Relaxed point defects in HfTaC (Pnma)

Each is one defect in a periodic cell, named by the atoms that it adds and removes. Nearby atoms may have rearranged, and its site needn't be the most stable one. Unless it was free, the lattice is the bulk crystal's, which may come from another functional.

One interstitial H atom (C16HHf16Ta16), relaxed in r2SCAN with the lattice free:
49
Lattice="0.0079 -6.4323 -5.086 -10.964 0 -5.0691 -21.9122 0 -20.3103" pbc="T T T"
Hf -29.766 -4.029 -26.826
Ta -26.987 -5.665 -26.688
H -27.9 -4.029 -25.979
C -23.213 -5.634 -25.288
Ta -27.768 -4.029 -24.077
Hf -25.059 -5.632 -23.979
C -26.074 -0.83 -22.757
C -26.088 -4.029 -22.732
Ta -21.547 -5.64 -21.584
Ta -21.547 -2.418 -21.584
Hf -24.25 -4.029 -21.431
Hf -24.244 -0.812 -21.432
C -20.611 -4.029 -20.426
C -23.226 -2.42 -20.201
Hf -19.592 -5.64 -19.189
Hf -19.592 -2.419 -19.189
Ta -22.284 -4.029 -19.043
Ta -22.284 -0.81 -19.043
C -17.751 -5.638 -17.877
C -17.751 -2.421 -17.877
Hf -18.769 -0.807 -16.652
Hf -18.774 -4.029 -16.647
Ta -16.062 -5.641 -16.507
Ta -16.062 -2.417 -16.507
C -20.611 -0.814 -15.34
C -12.262 -5.638 -15.132
Ta -16.801 -4.029 -13.971
Ta -16.812 -0.806 -13.968
Hf -14.093 -5.64 -13.821
Hf -14.093 -2.418 -13.821
C -15.118 -4.029 -12.596
C -15.118 -0.796 -12.602
Ta -10.586 -5.639 -11.429
Ta -10.586 -2.42 -11.429
Hf -13.28 -4.029 -11.281
Hf -13.287 -0.814 -11.276
C -9.647 -4.029 -10.272
C -12.264 -2.424 -10.046
Hf -8.616 -5.636 -9.043
Hf -8.616 -2.423 -9.043
Ta -11.321 -4.029 -8.887
Ta -11.328 -0.816 -8.888
C -6.773 -5.634 -7.73
C -6.773 -2.425 -7.73
Hf -7.813 -0.819 -6.497
Ta -5.075 -2.394 -6.378
C -9.655 -0.812 -5.185
Ta -5.856 -0.82 -3.813
Hf -3.147 -2.426 -3.669

One interstitial B atom (BC24Hf24Ta24), relaxed in r2SCAN with the lattice free:
73
Lattice="0.0295 0 10.1882 -0.0147 9.6451 -5.0941 -10.9758 0 5.0623" pbc="T T T"
Ta -0.375 8.836 -3.815
C -4.187 8.849 -2.465
Ta -5.123 7.239 -1.298
Hf -2.338 8.836 -1.162
Hf -2.329 5.619 -1.149
C -9.645 8.822 -0.096
C -1.292 4.027 0.099
C -1.33 7.231 0.085
C -1.285 0.811 0.179
Hf -8.637 7.223 1.115
Ta -0.393 8.836 1.244
Ta -0.36 2.431 1.28
Ta -5.859 5.629 1.252
Ta -0.376 5.648 1.283
Ta -5.869 8.844 1.255
Hf -3.158 0.811 1.391
Hf -3.142 4.03 1.403
Hf -3.185 7.228 1.388
C -6.795 4.025 2.416
C -6.796 7.238 2.422
C -4.172 2.418 2.629
C -4.173 5.63 2.637
C -4.181 8.848 2.626
Hf -7.808 2.423 3.657
Hf -7.812 5.632 3.653
Hf -7.816 8.845 3.654
Ta -5.124 0.811 3.787
Ta -10.57 4.034 3.818
Ta -5.108 4.028 3.796
Ta -10.601 7.238 3.795
Ta -5.112 7.236 3.803
Hf -2.324 2.432 3.932
Hf -2.314 5.648 3.945
Hf -2.325 8.874 3.938
C -9.63 2.446 4.998
C -9.662 5.64 4.964
C -9.652 8.853 4.956
C -1.324 0.811 5.095
C -1.315 4.037 5.179
C -1.277 7.241 5.193
Hf -8.609 0.811 6.216
Hf -8.622 4.044 6.209
Hf -8.631 7.24 6.201
Ta -5.854 2.424 6.349
Ta -0.378 2.431 6.338
Ta -5.844 5.638 6.346
Ta -5.843 8.846 6.349
Ta -0.361 5.619 6.377
Hf -3.197 0.811 6.456
Hf -3.17 4.04 6.482
Hf -3.127 7.237 6.497
C -6.779 0.811 7.519
C -6.781 4.029 7.516
C -6.78 7.242 7.51
B -1.256 0.811 7.67
C -4.166 2.419 7.72
C -4.159 5.637 7.731
Hf -7.801 2.422 8.748
Hf -7.798 5.636 8.747
Hf -7.793 8.844 8.751
Ta -10.58 0.811 8.891
Ta -5.102 0.811 8.899
Ta -10.586 4.029 8.889
Ta -5.098 4.031 8.897
Ta -10.555 7.233 8.912
Hf -2.31 2.393 9.032
C -9.638 2.415 10.05
C -9.647 5.628 10.058
Hf -8.612 0.811 11.296
Hf -8.616 4.027 11.295
Ta -5.828 2.422 11.443
C -6.768 0.811 12.601
Ta -10.492 0.811 14.08

One interstitial F atom (C24FHf24Ta24), relaxed in r2SCAN with the lattice free:
73
Lattice="-0.0027 0 10.2093 0.0013 9.6678 -5.1047 -10.9417 0 -5.1017" pbc="T T T"
Hf -7.822 5.634 -6.577
Hf -7.787 8.872 -6.551
Ta -10.583 4.037 -6.391
Ta -10.579 7.259 -6.388
C -9.63 2.43 -5.235
C -9.631 5.651 -5.236
C -9.626 8.872 -5.239
F -3.842 8.872 -4.865
Hf -8.599 0.815 -4.013
Hf -8.598 4.043 -4.018
Hf -8.597 7.263 -4.01
Ta -5.83 2.442 -3.856
Ta -5.817 5.669 -3.843
Ta -5.848 8.872 -3.767
Ta -0.328 8.872 -3.834
Hf -3.089 7.231 -3.611
C -6.788 0.822 -2.695
C -6.779 4.05 -2.697
C -6.779 7.265 -2.668
C -4.165 2.435 -2.453
C -4.158 5.645 -2.433
C -4.179 8.872 -2.348
Hf -7.824 2.441 -1.473
Hf -7.816 5.649 -1.465
Ta -5.153 0.861 -1.35
Hf -7.811 8.872 -1.439
Ta -10.581 0.816 -1.284
Ta -10.584 4.038 -1.286
Ta -5.12 4.049 -1.297
Ta -5.11 7.247 -1.254
Ta -10.569 7.253 -1.289
Hf -2.34 2.442 -1.117
Hf -2.341 5.64 -1.097
Hf -2.332 8.872 -1.112
C -9.633 2.425 -0.131
C -9.631 5.645 -0.131
C -9.635 8.872 -0.135
C -1.314 0.801 0.104
C -1.301 4.035 0.115
C -1.301 7.26 0.114
Hf -8.599 0.813 1.095
Hf -8.599 4.032 1.087
Hf -8.601 7.26 1.092
Ta -5.831 5.634 1.249
Ta -5.843 8.872 1.244
Ta -5.819 2.406 1.261
Ta -0.353 2.429 1.266
Ta -0.352 5.649 1.265
Ta -0.35 8.872 1.261
Hf -3.124 4.037 1.44
Hf -3.125 7.264 1.439
Hf -3.09 0.844 1.494
C -6.781 0.81 2.437
C -6.78 4.025 2.408
C -6.789 7.253 2.41
C -4.159 2.431 2.672
C -4.166 5.641 2.652
C -4.179 8.872 2.671
Hf -7.818 2.427 3.639
Ta -10.57 0.823 3.816
Ta -5.121 4.027 3.808
Ta -5.154 7.214 3.754
Ta -5.111 0.828 3.85
Hf -2.223 8.872 3.902
Hf -2.342 2.435 4.008
Hf -2.341 5.634 3.988
C -1.302 0.815 5.219
C -1.303 4.04 5.219
C -1.316 7.274 5.209
Ta -0.354 2.427 6.37
Ta -0.354 5.646 6.37
Hf -3.127 0.812 6.544
Hf -3.126 4.038 6.545

One interstitial O atom (C24Hf24OTa24), relaxed in r2SCAN with the lattice free:
73
Lattice="0.0175 0 10.1826 -0.0087 9.6429 -5.0913 -10.9458 0 5.0725" pbc="T T T"
Ta -0.367 8.829 -3.794
C -4.178 8.85 -2.456
Ta -5.109 7.236 -1.29
Hf -2.327 5.631 -1.136
Hf -2.343 8.839 -1.144
C -9.625 8.844 -0.102
C -1.303 4.022 0.1
C -1.301 7.239 0.106
C -1.281 0.811 0.193
Hf -8.604 7.232 1.11
Ta -0.358 2.436 1.298
Ta -5.835 5.631 1.254
Ta -0.36 5.628 1.26
Ta -5.833 8.844 1.263
Ta -0.394 8.863 1.265
Hf -3.15 0.811 1.392
Hf -3.136 4.025 1.411
Hf -3.15 7.217 1.398
C -6.78 4.027 2.42
C -6.769 7.243 2.426
C -4.169 2.415 2.636
C -4.158 5.629 2.645
C -4.134 8.855 2.64
Hf -7.798 2.421 3.656
Hf -7.793 5.633 3.652
Hf -7.792 8.847 3.659
Ta -5.112 0.811 3.798
Ta -10.562 4.022 3.803
Ta -5.101 4.029 3.802
Ta -10.575 7.242 3.799
Ta -5.088 7.242 3.808
Hf -2.335 2.426 3.947
Hf -2.282 8.862 3.938
Hf -2.318 5.634 3.956
C -9.616 2.42 4.989
C -9.63 5.632 4.958
C -9.64 8.842 4.969
C -1.312 0.811 5.09
C -1.292 4.026 5.197
C -1.294 7.243 5.191
Hf -8.588 0.811 6.212
Hf -8.595 4.033 6.201
Hf -8.609 7.235 6.194
Ta -5.826 5.634 6.345
Ta -5.824 2.421 6.354
Ta -0.385 2.402 6.356
Ta -0.351 5.637 6.352
Ta -5.84 8.844 6.353
Hf -3.167 0.811 6.468
Hf -3.141 4.048 6.489
Hf -3.127 7.24 6.502
C -6.756 0.811 7.521
C -6.76 4.022 7.517
C -6.772 7.238 7.511
O -1.381 0.811 7.714
C -4.125 2.409 7.732
C -4.149 5.636 7.737
Hf -7.784 5.632 8.743
Hf -7.789 8.844 8.748
Hf -7.783 2.418 8.751
Ta -10.553 0.811 8.889
Ta -5.089 0.811 8.912
Ta -10.566 4.023 8.89
Ta -5.079 4.023 8.899
Ta -10.553 7.243 8.894
Hf -2.273 2.403 9.029
C -9.621 5.633 10.05
C -9.632 2.423 10.061
Hf -8.621 0.811 11.302
Hf -8.6 4.03 11.285
Ta -5.832 2.421 11.444
C -6.771 0.811 12.602
Ta -10.537 0.811 14.059

One interstitial N atom (C24Hf24NTa24), relaxed in r2SCAN with the lattice free:
73
Lattice="0.0197 0 10.1805 -0.0099 9.6391 -5.0903 -10.9514 0 5.069" pbc="T T T"
Ta -0.372 8.817 -3.782
C -4.188 8.839 -2.444
Ta -5.117 7.225 -1.276
Hf -2.328 5.618 -1.124
Hf -2.349 8.822 -1.135
C -9.632 8.825 -0.081
C -1.305 4.014 0.114
C -1.314 7.227 0.119
C -1.286 0.803 0.226
Hf -8.615 7.216 1.131
Ta -0.362 2.428 1.308
Ta -5.846 5.62 1.268
Ta -0.37 5.626 1.285
Ta -5.84 8.834 1.278
Ta -0.417 8.87 1.295
Hf -3.163 0.803 1.4
Hf -3.142 4.013 1.421
Hf -3.169 7.205 1.409
C -6.789 4.018 2.437
C -6.776 7.233 2.442
C -4.178 2.405 2.646
C -4.166 5.616 2.658
C -4.144 8.84 2.653
Hf -7.809 2.414 3.672
Hf -7.801 5.624 3.67
Hf -7.799 8.836 3.674
Ta -5.124 0.803 3.809
Ta -10.563 4.019 3.826
Ta -5.107 4.019 3.814
Ta -10.586 7.236 3.822
Ta -5.095 7.23 3.824
Hf -2.27 8.871 3.928
Hf -2.339 2.422 3.956
Hf -2.318 5.626 3.966
C -9.622 2.419 5.009
C -9.643 5.627 4.978
C -9.647 8.834 4.983
C -1.329 0.803 5.07
C -1.304 4.017 5.209
C -1.295 7.23 5.205
Hf -8.596 0.803 6.223
Hf -8.605 4.029 6.221
Hf -8.622 7.227 6.214
Ta -5.83 2.411 6.369
Ta -0.407 2.374 6.385
Ta -5.836 5.625 6.358
Ta -0.36 5.618 6.375
Ta -5.85 8.832 6.367
Hf -3.143 0.803 6.501
Hf -3.16 4.04 6.499
Hf -3.132 7.231 6.511
C -6.759 0.803 7.536
C -6.766 4.012 7.532
C -6.779 7.226 7.527
N -1.322 0.803 7.702
C -4.134 2.404 7.743
C -4.156 5.629 7.748
Hf -7.789 2.409 8.765
Hf -7.791 5.62 8.76
Hf -7.799 8.83 8.763
Ta -10.559 0.803 8.909
Ta -5.088 0.803 8.927
Ta -10.576 4.009 8.912
Ta -5.085 4.014 8.914
Ta -10.553 7.226 8.916
Hf -2.26 2.373 9.018
C -9.637 2.411 10.073
C -9.633 5.618 10.069
Hf -8.62 0.803 11.313
Hf -8.612 4.018 11.304
Ta -5.84 2.412 11.457
C -6.777 0.803 12.617
Ta -10.547 0.803 14.069
